Relaxed structures: I4/mmm MoSi2(001) on R-3c InF3(10-11)

10 cells of MoSi2(001) on 4 of InF3(10-11), with [1-10] along [1-321]; the film is strained by +4.6% and −2.0% in the plane and +0.1% along its normal. The learned potential PET-MAD placed the film on the substrate, for up to three pairs of terminations. DFT then relaxed up to 6 Å on each side of the interface, with the rest of the substrate held and the rest of the film rigid, and the same atoms of each slab alone.

The interface (120 F, 40 In, 30 Mo and 60 Si atoms), relaxed in r2SCAN+rVV10:
250
Lattice="-7.6241 5.1536 0 -5.0827 -10.3072 0 0 0 48" pbc="T T F"
F -5.615 -9.184 7.168
F -3.074 -4.03 7.168
F -7.752 -2.75 7.276
F -5.211 2.404 7.276
In -5.37 -8.399 8.913
F -7.379 -7.75 8.931
In -2.829 -3.246 8.913
F -4.838 -2.596 8.931
In -6.94 -3.008 9.006
In -4.399 2.146 9.006
F -11.164 -4.204 9.346
F -8.623 0.95 9.346
F -6.175 -4.853 9.398
F -3.633 0.301 9.398
F -4.482 -6.819 9.885
F -1.941 -1.665 9.885
F -9.359 -6.393 9.986
F -6.818 -1.239 9.986
F -8.49 -3.656 10.36
F -5.949 1.498 10.36
F -5.932 -9.354 10.676
F -3.39 -4.2 10.676
In -10.123 -4.818 11.023
In -7.582 0.336 11.023
In -5.104 -5.219 11.137
In -2.563 -0.065 11.137
F -6.731 -6.385 11.538
F -4.19 -1.232 11.538
F -9.168 -0.951 11.597
F -6.627 4.203 11.597
F -5.831 -3.469 12.062
F -10.943 -3.302 12.141
F -3.289 1.684 12.062
F -8.402 1.852 12.141
F -9.188 -5.693 12.697
F -6.647 -0.54 12.697
F -4.225 -5.847 12.88
F -1.684 -0.694 12.88
In -7.662 -6.999 13.25
In -5.12 -1.846 13.25
In -10.122 -1.779 13.259
In -7.581 3.375 13.259
F -5.951 -8.137 13.636
F -8.492 -2.983 13.636
F -3.409 -2.983 13.636
F -5.951 2.17 13.636
F -11.901 -5.361 14.305
F -6.819 -5.361 14.305
F -9.36 -0.208 14.305
F -4.277 -0.208 14.305
F -8.492 -7.739 14.973
F -11.033 -2.586 14.973
F -5.951 -2.586 14.973
F -8.492 2.568 14.973
In -5.083 -8.913 15.36
In -7.624 -3.76 15.36
In -2.541 -3.76 15.36
In -5.083 1.394 15.36
F -9.297 -4.933 15.746
F -4.215 -4.933 15.746
F -6.756 0.22 15.746
F -1.673 0.22 15.746
F -5.888 -7.311 16.415
F -8.43 -2.158 16.415
F -3.347 -2.158 16.415
F -5.888 2.996 16.415
F -11.839 -4.536 17.083
F -6.756 -4.536 17.083
F -9.298 0.617 17.083
F -4.215 0.617 17.083
In -10.165 -5.71 17.47
In -5.083 -5.71 17.47
In -7.624 -0.556 17.47
In -2.541 -0.556 17.47
F -8.492 -6.883 17.856
F -3.409 -6.884 17.856
F -5.951 -1.73 17.856
F -0.868 -1.73 17.856
F -9.36 -4.108 18.524
F -4.277 -4.108 18.524
F -6.819 1.045 18.524
F -1.736 1.046 18.524
F -5.951 -6.486 19.193
F -8.492 -1.333 19.193
F -3.409 -1.333 19.193
F -5.951 3.821 19.193
In -7.624 -7.66 19.579
In -10.165 -2.506 19.579
In -5.083 -2.506 19.579
In -7.624 2.647 19.579
F -11.839 -3.68 19.965
F -6.756 -3.68 19.965
F -9.297 1.474 19.965
F -4.215 1.474 19.965
F -8.43 -6.058 20.634
F -3.347 -6.058 20.634
F -5.888 -0.905 20.634
F -0.806 -0.905 20.634
F -6.756 -8.437 21.303
F -9.297 -3.283 21.303
F -4.215 -3.283 21.303
F -6.756 1.871 21.303
In -5.083 -9.61 21.689
In -7.624 -4.457 21.689
In -2.541 -4.457 21.689
In -5.083 0.697 21.689
F -11.033 -5.63 22.075
F -5.951 -5.63 22.075
F -8.492 -0.477 22.075
F -3.409 -0.477 22.075
F -4.277 -8.008 22.744
F -6.819 -2.855 22.744
F -1.736 -2.855 22.744
F -4.277 2.299 22.744
F -8.48 -5.257 23.401
F -3.43 -5.254 23.382
F -5.971 -0.086 23.398
F -0.81 -0.062 23.424
In -10.161 -6.405 23.812
In -5.098 -6.429 23.81
In -7.643 -1.258 23.786
In -2.49 -1.23 23.769
F -4.221 -2.316 24.133
F -6.722 2.703 24.216
F -6.742 -7.589 24.325
F -9.289 -2.4 24.348
F -3.337 0.38 24.734
F -5.921 -4.791 24.793
F -8.342 0.352 24.875
F -10.758 -4.782 24.972
F -9.366 -7.289 25.523
F -4.218 -7.171 25.542
F -6.834 -2.1 25.496
F -1.579 -1.92 25.477
In -5.091 -3.163 25.784
In -7.701 -8.442 25.979
F -3.346 -4.26 26.049
In -7.587 1.95 25.953
In -10.151 -3.131 26.092
F -5.963 -9.494 26.47
F -8.415 -4.094 26.828
F -6.104 0.744 26.784
F -6.78 3.595 26.924
F -7.168 -6.756 27.07
F -4.761 -1.692 27.179
F -9.701 -1.439 27.222
F -5.399 -4.361 27.493
F -3.362 0.635 27.459
F -8.894 1.501 27.469
F -11.194 -3.908 27.7
In -2.916 -4.816 28.027
In -7.676 5.047 28.135
In -7.264 -5.072 28.269
In -5.111 -0.045 28.504
F -6.995 -2.013 28.998
F -5.81 -8.01 29.077
F -9.524 -5.395 29.111
F -3.05 -1.519 29.069
F -7.146 1.618 29.084
F -3.994 2.34 29.094
Si -3.033 -4.4 30.608
Si -10.166 -2.206 30.633
Si -6.816 -1.895 30.632
Si -7.896 4.438 30.632
Si -5.815 -7.986 30.719
Si -6.398 -4.875 30.67
Si -3.35 -1.368 30.672
Si -7.284 1.409 30.687
Si -4.006 1.974 30.685
Si -9.598 -5.375 30.767
Mo -5.34 0.002 31.548
Mo -4.438 -6.138 31.924
Mo -11.533 -4.097 31.944
Mo -4.909 -3.089 31.945
Mo -1.562 -2.583 31.945
Mo -8.678 -0.476 31.905
Mo -7.694 -6.678 31.996
Mo -8.24 -3.561 31.973
Mo -2.13 0.554 31.962
Mo -5.927 3.134 31.999
Si -5.804 -7.97 33.238
Si -6.322 -4.847 33.209
Si -3.001 -4.358 33.19
Si -10.137 -2.272 33.166
Si -6.792 -1.77 33.184
Si -3.53 -1.26 33.187
Si -7.28 1.293 33.207
Si -4.044 1.82 33.207
Si -7.844 4.417 33.201
Si -9.604 -5.378 33.256
Si -7.708 -6.673 34.528
Si -4.405 -6.152 34.513
Si -11.52 -4.096 34.513
Si -8.212 -3.568 34.517
Si -4.904 -3.074 34.505
Si -1.599 -2.55 34.512
Si -8.72 -0.491 34.505
Si -5.408 0.018 34.525
Si -2.111 0.537 34.515
Si -5.931 3.125 34.522
Mo -5.798 -7.96 35.804
Mo -9.61 -5.384 35.804
Mo -6.306 -4.868 35.804
Mo -3.002 -4.353 35.804
Mo -10.118 -2.292 35.804
Mo -6.814 -1.776 35.804
Mo -3.511 -1.261 35.804
Mo -7.323 1.316 35.804
Mo -4.019 1.831 35.804
Mo -7.831 4.408 35.804
Si -7.704 -6.673 37.072
Si -4.4 -6.158 37.072
Si -11.516 -4.096 37.072
Si -8.212 -3.581 37.072
Si -4.909 -3.065 37.072
Si -1.605 -2.55 37.072
Si -8.721 -0.489 37.072
Si -5.417 0.027 37.072
Si -2.113 0.542 37.072
Si -5.925 3.119 37.072
Si -5.799 -7.962 38.371
Si -9.611 -5.385 38.371
Si -6.307 -4.87 38.371
Si -3.003 -4.355 38.371
Si -10.119 -2.293 38.371
Si -6.815 -1.778 38.371
Si -3.511 -1.262 38.371
Si -7.324 1.314 38.371
Si -4.02 1.83 38.371
Si -7.832 4.406 38.371
Mo -7.706 -6.674 39.624
Mo -4.402 -6.158 39.624
Mo -11.518 -4.097 39.624
Mo -8.214 -3.582 39.624
Mo -4.911 -3.066 39.624
Mo -1.607 -2.551 39.624
Mo -8.723 -0.489 39.624
Mo -5.419 0.026 39.624
Mo -2.115 0.541 39.624
Mo -5.927 3.118 39.624
Si -5.798 -7.965 40.854
Si -9.61 -5.388 40.854
Si -6.306 -4.872 40.854
Si -3.002 -4.357 40.854
Si -10.118 -2.296 40.854
Si -6.814 -1.78 40.854
Si -3.511 -1.265 40.854
Si -7.323 1.312 40.854
Si -4.019 1.827 40.854
Si -7.831 4.404 40.854

The strained slab of I4/mmm MoSi2(001) alone (30 Mo and 60 Si atoms), relaxed in r2SCAN+rVV10:
90
Lattice="-7.6241 5.1536 0 -5.0827 -10.3072 0 0 0 24" pbc="T T F"
Si -5.798 -7.988 6.941
Si -9.61 -5.411 6.941
Si -6.306 -4.896 6.941
Si -3.003 -4.381 6.941
Si -10.118 -2.319 6.941
Si -6.814 -1.804 6.941
Si -3.511 -1.289 6.941
Si -7.323 1.288 6.942
Si -4.019 1.804 6.941
Si -7.831 4.38 6.941
Mo -7.704 -6.7 8.139
Mo -4.4 -6.185 8.139
Mo -11.516 -4.123 8.139
Mo -8.212 -3.608 8.139
Mo -4.909 -3.093 8.139
Mo -1.605 -2.577 8.139
Mo -8.721 -0.516 8.139
Mo -5.417 0 8.139
Mo -2.113 0.515 8.139
Mo -5.925 3.092 8.139
Si -5.798 -7.988 9.412
Si -9.61 -5.411 9.412
Si -6.306 -4.896 9.412
Si -3.002 -4.381 9.412
Si -10.118 -2.319 9.412
Si -6.814 -1.804 9.412
Si -3.511 -1.289 9.412
Si -7.323 1.288 9.412
Si -4.019 1.804 9.412
Si -7.831 4.38 9.412
Si -7.704 -6.7 10.705
Si -4.401 -6.184 10.705
Si -11.516 -4.123 10.705
Si -8.213 -3.607 10.705
Si -4.909 -3.092 10.705
Si -1.605 -2.577 10.705
Si -8.721 -0.515 10.705
Si -5.417 0 10.705
Si -2.113 0.516 10.705
Si -5.925 3.092 10.705
Mo -5.798 -7.988 12.003
Mo -9.61 -5.411 12.003
Mo -6.306 -4.896 12.003
Mo -3.003 -4.38 12.003
Mo -10.118 -2.319 12.003
Mo -6.815 -1.803 12.003
Mo -3.511 -1.288 12.003
Mo -7.323 1.289 12.003
Mo -4.019 1.804 12.003
Mo -7.831 4.381 12.003
Si -7.704 -6.7 13.272
Si -4.401 -6.185 13.272
Si -11.516 -4.123 13.272
Si -8.213 -3.608 13.272
Si -4.909 -3.092 13.272
Si -1.605 -2.577 13.272
Si -8.721 -0.516 13.272
Si -5.417 0 13.272
Si -2.113 0.515 13.272
Si -5.925 3.092 13.272
Si -5.799 -7.989 14.571
Si -9.611 -5.413 14.571
Si -6.307 -4.897 14.571
Si -3.004 -4.382 14.571
Si -10.119 -2.321 14.571
Si -6.816 -1.805 14.571
Si -3.512 -1.29 14.571
Si -7.324 1.287 14.571
Si -4.02 1.802 14.571
Si -7.832 4.379 14.571
Mo -7.707 -6.701 15.823
Mo -4.403 -6.186 15.823
Mo -11.518 -4.124 15.823
Mo -8.215 -3.609 15.823
Mo -4.911 -3.093 15.823
Mo -1.607 -2.578 15.823
Mo -8.723 -0.517 15.823
Mo -5.419 -0.001 15.823
Mo -2.115 0.514 15.823
Mo -5.928 3.091 15.823
Si -5.798 -7.992 17.053
Si -9.61 -5.415 17.053
Si -6.307 -4.9 17.053
Si -3.003 -4.384 17.053
Si -10.118 -2.323 17.053
Si -6.815 -1.808 17.053
Si -3.511 -1.292 17.053
Si -7.323 1.285 17.053
Si -4.019 1.8 17.053
Si -7.831 4.377 17.053

The interface (120 F, 40 In, 30 Mo and 60 Si atoms), relaxed in r2SCAN+rVV10:
250
Lattice="-7.6241 5.1536 0 -5.0827 -10.3072 0 0 0 50.4" pbc="T T F"
F -5.159 -8.124 7.619
F -2.618 -2.97 7.619
In -5.024 -7.763 9.502
In -2.483 -2.609 9.502
F -5.801 -5.788 9.626
F -3.259 -0.635 9.626
F -11.376 -4.226 10.018
F -8.835 0.928 10.018
F -6.468 -8.825 10.545
F -3.926 -3.672 10.545
F -8.493 -4.646 10.679
F -5.951 0.507 10.679
F -3.873 -6.744 10.878
F -1.332 -1.59 10.878
In -5.103 -5.092 11.478
In -2.561 0.062 11.478
In -10.188 -4.917 11.578
In -7.646 0.237 11.578
F -9.109 -1.136 12.013
F -6.567 4.017 12.013
F -6.588 -6.378 12.079
F -4.046 -1.224 12.079
F -5.829 -3.456 12.53
F -3.287 1.697 12.53
F -10.938 -3.43 12.775
F -8.396 1.723 12.775
F -9.265 -5.859 13.214
F -4.053 -5.588 13.235
F -6.724 -0.705 13.214
F -1.512 -0.434 13.235
In -7.64 -7.018 13.727
In -5.098 -1.865 13.727
In -10.155 -1.763 13.735
In -7.614 3.39 13.735
F -5.933 -8.121 14.125
F -8.489 -2.965 14.116
F -3.391 -2.968 14.125
F -5.948 2.189 14.116
F -6.864 -5.361 14.746
F -4.323 -0.207 14.746
F -11.868 -5.353 14.793
F -9.326 -0.199 14.793
F -8.492 -7.739 15.452
F -11.033 -2.586 15.452
F -5.951 -2.586 15.452
F -8.492 2.568 15.452
In -5.083 -8.913 15.838
In -7.624 -3.76 15.838
In -2.541 -3.76 15.838
In -5.083 1.394 15.838
F -9.297 -4.933 16.224
F -4.215 -4.933 16.224
F -6.756 0.22 16.224
F -1.673 0.22 16.224
F -5.888 -7.311 16.893
F -8.43 -2.158 16.893
F -3.347 -2.158 16.893
F -5.888 2.996 16.893
F -11.839 -4.536 17.562
F -6.756 -4.536 17.562
F -9.298 0.617 17.562
F -4.215 0.617 17.562
In -10.165 -5.71 17.948
In -5.083 -5.71 17.948
In -7.624 -0.556 17.948
In -2.541 -0.556 17.948
F -8.492 -6.883 18.334
F -3.409 -6.884 18.334
F -5.951 -1.73 18.334
F -0.868 -1.73 18.334
F -9.36 -4.108 19.003
F -4.277 -4.108 19.003
F -6.819 1.045 19.003
F -1.736 1.046 19.003
F -5.951 -6.486 19.671
F -8.492 -1.333 19.671
F -3.409 -1.333 19.671
F -5.951 3.821 19.671
In -7.624 -7.66 20.058
In -10.165 -2.506 20.058
In -5.083 -2.506 20.058
In -7.624 2.647 20.058
F -11.839 -3.68 20.444
F -6.756 -3.68 20.444
F -9.297 1.474 20.444
F -4.215 1.474 20.444
F -8.43 -6.058 21.113
F -3.347 -6.058 21.113
F -5.888 -0.905 21.113
F -0.806 -0.905 21.113
F -6.756 -8.437 21.781
F -9.297 -3.283 21.781
F -4.215 -3.283 21.781
F -6.756 1.871 21.781
In -5.083 -9.61 22.168
In -7.624 -4.457 22.168
In -2.541 -4.457 22.168
In -5.083 0.697 22.168
F -11.033 -5.63 22.554
F -5.951 -5.63 22.554
F -8.492 -0.477 22.554
F -3.409 -0.477 22.554
F -4.277 -8.008 23.222
F -6.819 -2.855 23.222
F -1.736 -2.855 23.222
F -4.277 2.299 23.222
F -8.492 -5.233 23.891
F -3.409 -5.233 23.891
F -5.951 -0.08 23.891
F -0.868 -0.08 23.891
In -10.165 -6.407 24.277
In -5.083 -6.407 24.277
In -7.624 -1.253 24.277
In -2.541 -1.253 24.277
F -6.756 -7.58 24.663
F -9.297 -2.427 24.663
F -4.215 -2.427 24.663
F -6.756 2.727 24.663
F -11.028 -4.831 25.318
F -5.874 -4.822 25.378
F -8.361 0.307 25.426
F -3.307 0.343 25.411
F -1.578 -2.08 25.928
F -4.277 -7.18 26.014
F -9.301 -7.126 26.006
F -6.738 -2.023 26.001
In -7.633 -8.281 26.366
In -10.278 -3.245 26.386
In -5.062 -3.173 26.374
In -7.501 1.898 26.433
F -8.521 -4.309 26.645
F -6.016 -9.458 26.845
F -3.433 -4.383 26.813
F -5.832 0.748 26.969
F -4.089 -1.614 27.337
F -9.501 -1.658 27.443
F -6.715 -6.736 27.494
F -6.956 3.593 27.482
F -11.332 -3.959 28.116
F -5.922 -3.913 28.117
F -8.625 1.355 28.12
F -3.408 1.66 28.227
In -7.589 -5.081 28.314
In -10.134 0.007 28.501
F -9.325 -6.127 28.628
In -0.277 -0.051 28.578
In -4.53 -0.033 28.59
F -2.246 -0.523 28.921
F -5.965 -1.362 29.198
F -8.341 -3.616 29.51
F -5.768 1.411 29.509
F -4.091 -5.398 29.617
F -8.868 -0.746 29.923
F -6.899 4.151 30.072
In -5.025 3.188 30.3
In -7.364 -2.028 30.633
F -5.808 -9.36 30.924
F -6.348 -6.385 30.991
F -3.351 -2.809 31.015
F -3.881 0.237 30.982
Si -5.768 -9.441 32.586
Si -6.217 -6.435 32.618
Si -3.359 -2.811 32.636
Si -9.383 -6.92 32.705
Si -9.939 -3.878 32.659
Si -6.61 -3.385 32.68
Si -10.515 -0.738 32.699
Si -7.08 -0.235 32.674
Si -3.847 0.303 32.653
Si -7.697 2.841 32.686
Mo -4.308 -7.722 33.838
Mo -7.574 -8.214 33.925
Mo -11.367 -5.639 33.901
Mo -8.037 -5.126 33.902
Mo -4.756 -4.618 33.918
Mo -8.57 -2.034 33.906
Mo -5.225 -1.531 33.932
Mo -1.973 -0.997 33.874
Mo -9.097 1.033 33.872
Mo -5.745 1.579 33.888
Si -9.969 -3.839 35.149
Si -5.658 -9.504 35.166
Si -9.478 -6.925 35.19
Si -6.153 -6.428 35.182
Si -6.667 -3.31 35.173
Si -3.348 -2.825 35.183
Si -10.474 -0.742 35.165
Si -7.158 -0.252 35.158
Si -3.866 0.288 35.192
Si -7.696 2.86 35.152
Si -7.555 -8.221 36.483
Si -4.256 -7.709 36.464
Si -11.368 -5.641 36.466
Si -8.055 -5.127 36.476
Si -4.764 -4.614 36.475
Si -8.57 -2.04 36.467
Si -5.261 -1.523 36.479
Si -1.966 -1.005 36.469
Si -9.074 1.052 36.465
Si -5.776 1.568 36.47
Mo -5.647 -9.511 37.764
Mo -9.459 -6.934 37.764
Mo -6.156 -6.418 37.764
Mo -9.967 -3.842 37.764
Mo -6.664 -3.326 37.764
Mo -3.36 -2.811 37.764
Mo -10.476 -0.749 37.764
Mo -7.172 -0.234 37.764
Mo -3.868 0.281 37.764
Mo -7.68 2.858 37.764
Si -7.553 -8.223 39.032
Si -4.25 -7.708 39.032
Si -11.365 -5.646 39.032
Si -8.062 -5.131 39.032
Si -4.758 -4.615 39.032
Si -8.57 -2.039 39.032
Si -5.266 -1.523 39.032
Si -1.962 -1.008 39.032
Si -9.078 1.054 39.032
Si -5.774 1.569 39.032
Si -5.648 -9.512 40.331
Si -9.46 -6.935 40.331
Si -6.156 -6.42 40.331
Si -9.968 -3.843 40.331
Si -6.665 -3.328 40.331
Si -3.361 -2.813 40.331
Si -10.477 -0.751 40.331
Si -7.173 -0.236 40.331
Si -3.869 0.28 40.331
Si -7.681 2.856 40.331
Mo -7.556 -8.224 41.584
Mo -4.252 -7.708 41.584
Mo -11.368 -5.647 41.584
Mo -8.064 -5.132 41.584
Mo -4.76 -4.616 41.584
Mo -8.572 -2.039 41.584
Mo -5.268 -1.524 41.584
Mo -1.964 -1.009 41.584
Mo -9.08 1.053 41.584
Mo -5.777 1.568 41.584
Si -5.647 -9.515 42.814
Si -9.459 -6.938 42.814
Si -6.156 -6.422 42.814
Si -9.967 -3.846 42.814
Si -6.664 -3.33 42.814
Si -3.36 -2.815 42.814
Si -10.476 -0.754 42.814
Si -7.172 -0.238 42.814
Si -3.868 0.277 42.814
Si -7.68 2.854 42.814

The interface (120 F, 40 In, 30 Mo and 60 Si atoms), relaxed in r2SCAN+rVV10:
250
Lattice="-7.6241 5.1536 0 -5.0827 -10.3072 0 0 0 50.4" pbc="T T F"
F -5.537 -8.328 7.464
F -2.996 -3.174 7.464
In -5.479 -8.459 9.378
In -2.938 -3.305 9.378
F -11.334 -4.431 9.545
F -8.793 0.723 9.545
F -5.016 -3.808 9.6
F -2.474 1.346 9.6
F -4.662 -6.659 10.038
F -2.12 -1.505 10.038
F -8.535 -4.794 10.265
F -5.994 0.36 10.265
In -10.221 -5.024 11.195
In -7.679 0.13 11.195
F -5.726 -9.292 11.27
In -5.114 -5.021 11.286
F -3.185 -4.139 11.27
In -2.572 0.133 11.286
F -6.712 -6.274 11.699
F -9.146 -1.24 11.656
F -4.171 -1.12 11.699
F -6.605 3.913 11.656
F -10.861 -3.392 12.272
F -5.89 -3.424 12.34
F -3.349 1.73 12.34
F -8.319 1.762 12.272
F -9.31 -5.837 12.91
F -6.769 -0.684 12.91
F -4.252 -5.937 12.957
F -1.711 -0.784 12.957
In -7.648 -6.968 13.422
In -10.145 -1.814 13.422
In -5.107 -1.814 13.422
In -7.604 3.34 13.422
F -5.991 -8.143 13.84
F -8.491 -2.992 13.819
F -3.449 -2.989 13.84
F -5.95 2.162 13.819
F -11.928 -5.321 14.411
F -6.85 -5.35 14.44
F -9.386 -0.168 14.411
F -4.309 -0.196 14.44
F -8.492 -7.739 15.15
F -11.033 -2.586 15.15
F -5.951 -2.586 15.15
F -8.492 2.568 15.15
In -5.083 -8.913 15.536
In -7.624 -3.76 15.536
In -2.541 -3.76 15.536
In -5.083 1.394 15.536
F -9.297 -4.933 15.922
F -4.215 -4.933 15.922
F -6.756 0.22 15.922
F -1.673 0.22 15.922
F -5.888 -7.311 16.591
F -8.43 -2.158 16.591
F -3.347 -2.158 16.591
F -5.888 2.996 16.591
F -11.839 -4.536 17.26
F -6.756 -4.536 17.26
F -9.298 0.617 17.26
F -4.215 0.617 17.26
In -10.165 -5.71 17.646
In -5.083 -5.71 17.646
In -7.624 -0.556 17.646
In -2.541 -0.556 17.646
F -8.492 -6.883 18.032
F -3.409 -6.884 18.032
F -5.951 -1.73 18.032
F -0.868 -1.73 18.032
F -9.36 -4.108 18.701
F -4.277 -4.108 18.701
F -6.819 1.045 18.701
F -1.736 1.046 18.701
F -5.951 -6.486 19.37
F -8.492 -1.333 19.37
F -3.409 -1.333 19.37
F -5.951 3.821 19.37
In -7.624 -7.66 19.756
In -10.165 -2.506 19.756
In -5.083 -2.506 19.756
In -7.624 2.647 19.756
F -11.839 -3.68 20.142
F -6.756 -3.68 20.142
F -9.297 1.474 20.142
F -4.215 1.474 20.142
F -8.43 -6.058 20.811
F -3.347 -6.058 20.811
F -5.888 -0.905 20.811
F -0.806 -0.905 20.811
F -6.756 -8.437 21.479
F -9.297 -3.283 21.479
F -4.215 -3.283 21.479
F -6.756 1.871 21.479
In -5.083 -9.61 21.866
In -7.624 -4.457 21.866
In -2.541 -4.457 21.866
In -5.083 0.697 21.866
F -11.033 -5.63 22.252
F -5.951 -5.63 22.252
F -8.492 -0.477 22.252
F -3.409 -0.477 22.252
F -4.277 -8.008 22.92
F -6.819 -2.855 22.92
F -1.736 -2.855 22.92
F -4.277 2.299 22.92
F -8.492 -5.233 23.589
F -3.409 -5.233 23.589
F -5.951 -0.08 23.589
F -0.868 -0.08 23.589
In -10.165 -6.407 23.975
In -5.083 -6.407 23.975
In -7.624 -1.253 23.975
In -2.541 -1.253 23.975
F -6.756 -7.58 24.361
F -9.297 -2.427 24.361
F -4.215 -2.427 24.361
F -6.756 2.727 24.361
F -5.924 -4.838 25.043
F -11.002 -4.839 25.059
F -8.472 0.311 25.055
F -3.295 0.317 25.137
F -9.236 -7.18 25.703
F -4.268 -7.195 25.726
F -6.68 -1.969 25.711
F -1.727 -2.015 25.718
In -5.064 -3.248 26.045
In -7.694 1.958 26.043
In -7.538 -8.337 26.119
In -10.213 -3.21 26.052
F -5.999 0.789 26.323
F -8.534 -4.375 26.437
F -3.421 -4.44 26.482
F -5.896 -9.508 26.652
F -6.94 3.551 27.149
F -4.098 -1.772 27.218
F -9.468 -1.63 27.18
F -6.767 -6.744 27.256
F -5.963 -3.956 27.774
F -3.372 1.132 27.812
F -8.607 1.287 27.806
F -10.962 -3.96 27.874
In -5.024 -0.078 27.889
In -7.627 -5.077 28.146
In -2.554 -5.154 28.232
In -12.57 -5.166 28.346
F -6.457 -1.352 28.609
F -8.961 -6.432 28.879
F -5.749 1.304 29.189
F -8.28 -3.485 29.275
F -4.153 -5.098 29.35
F -1.19 0.645 29.617
F -9.079 -0.665 29.822
F -6.55 4.003 29.798
In -7.466 -1.877 30.385
In -4.92 2.832 30.405
F -3.881 -0.867 31.141
F -9.77 -4.995 31.22
F -6.594 -4.474 31.182
F -7.536 1.75 31.205
Si -6.11 -7.536 32.802
Si -6.561 -4.464 32.828
Si -3.279 -3.913 32.81
Si -10.297 -1.91 32.817
Si -7.022 -1.356 32.828
Si -3.851 -0.837 32.771
Si -0.451 -0.365 32.817
Si -7.533 1.712 32.828
Si -4.303 2.22 32.801
Si -9.84 -4.977 32.861
Mo -4.658 -5.754 34.023
Mo -11.765 -3.687 34.021
Mo -8.95 -0.075 34.032
Mo -2.417 0.939 33.998
Mo -7.974 -6.258 34.086
Mo -8.441 -3.19 34.086
Mo -5.179 -2.655 34.079
Mo -1.865 -2.137 34.06
Mo -5.682 0.434 34.068
Mo -6.169 3.533 34.088
Si -6.057 -7.542 35.297
Si -3.265 -3.943 35.303
Si -10.365 -1.9 35.303
Si -7.074 -1.362 35.34
Si -3.767 -0.848 35.336
Si -0.46 -0.341 35.306
Si -4.282 2.231 35.331
Si -9.871 -4.97 35.364
Si -6.551 -4.473 35.355
Si -7.589 1.724 35.351
Si -7.962 -6.268 36.637
Si -4.651 -5.75 36.619
Si -11.777 -3.687 36.62
Si -8.463 -3.172 36.639
Si -5.164 -2.656 36.635
Si -1.865 -2.141 36.624
Si -8.977 -0.078 36.625
Si -5.673 0.434 36.637
Si -2.374 0.949 36.621
Si -6.183 3.526 36.636
Mo -6.054 -7.553 37.923
Mo -9.866 -4.976 37.923
Mo -6.563 -4.461 37.923
Mo -3.259 -3.946 37.923
Mo -10.375 -1.884 37.923
Mo -7.071 -1.369 37.923
Mo -3.767 -0.854 37.923
Mo -0.463 -0.338 37.923
Mo -7.579 1.723 37.923
Mo -4.275 2.239 37.923
Si -7.96 -6.266 39.192
Si -4.657 -5.75 39.192
Si -11.773 -3.689 39.192
Si -8.469 -3.173 39.192
Si -5.165 -2.658 39.192
Si -1.861 -2.143 39.192
Si -8.977 -0.081 39.192
Si -5.673 0.434 39.192
Si -2.37 0.95 39.192
Si -6.182 3.526 39.192
Si -6.055 -7.555 40.491
Si -9.867 -4.978 40.491
Si -6.564 -4.463 40.491
Si -3.26 -3.947 40.491
Si -10.376 -1.886 40.491
Si -7.072 -1.371 40.491
Si -3.768 -0.855 40.491
Si -0.464 -0.34 40.491
Si -7.58 1.721 40.491
Si -4.276 2.237 40.491
Mo -7.963 -6.266 41.743
Mo -4.659 -5.751 41.743
Mo -11.775 -3.69 41.743
Mo -8.471 -3.174 41.743
Mo -5.167 -2.659 41.743
Mo -1.863 -2.144 41.743
Mo -8.979 -0.082 41.743
Mo -5.675 0.433 41.743
Mo -2.372 0.949 41.743
Mo -6.184 3.525 41.743
Si -6.054 -7.557 42.973
Si -9.866 -4.981 42.973
Si -6.563 -4.465 42.973
Si -3.259 -3.95 42.973
Si -10.375 -1.888 42.973
Si -7.071 -1.373 42.973
Si -3.767 -0.858 42.973
Si -0.463 -0.342 42.973
Si -7.579 1.719 42.973
Si -4.275 2.235 42.973
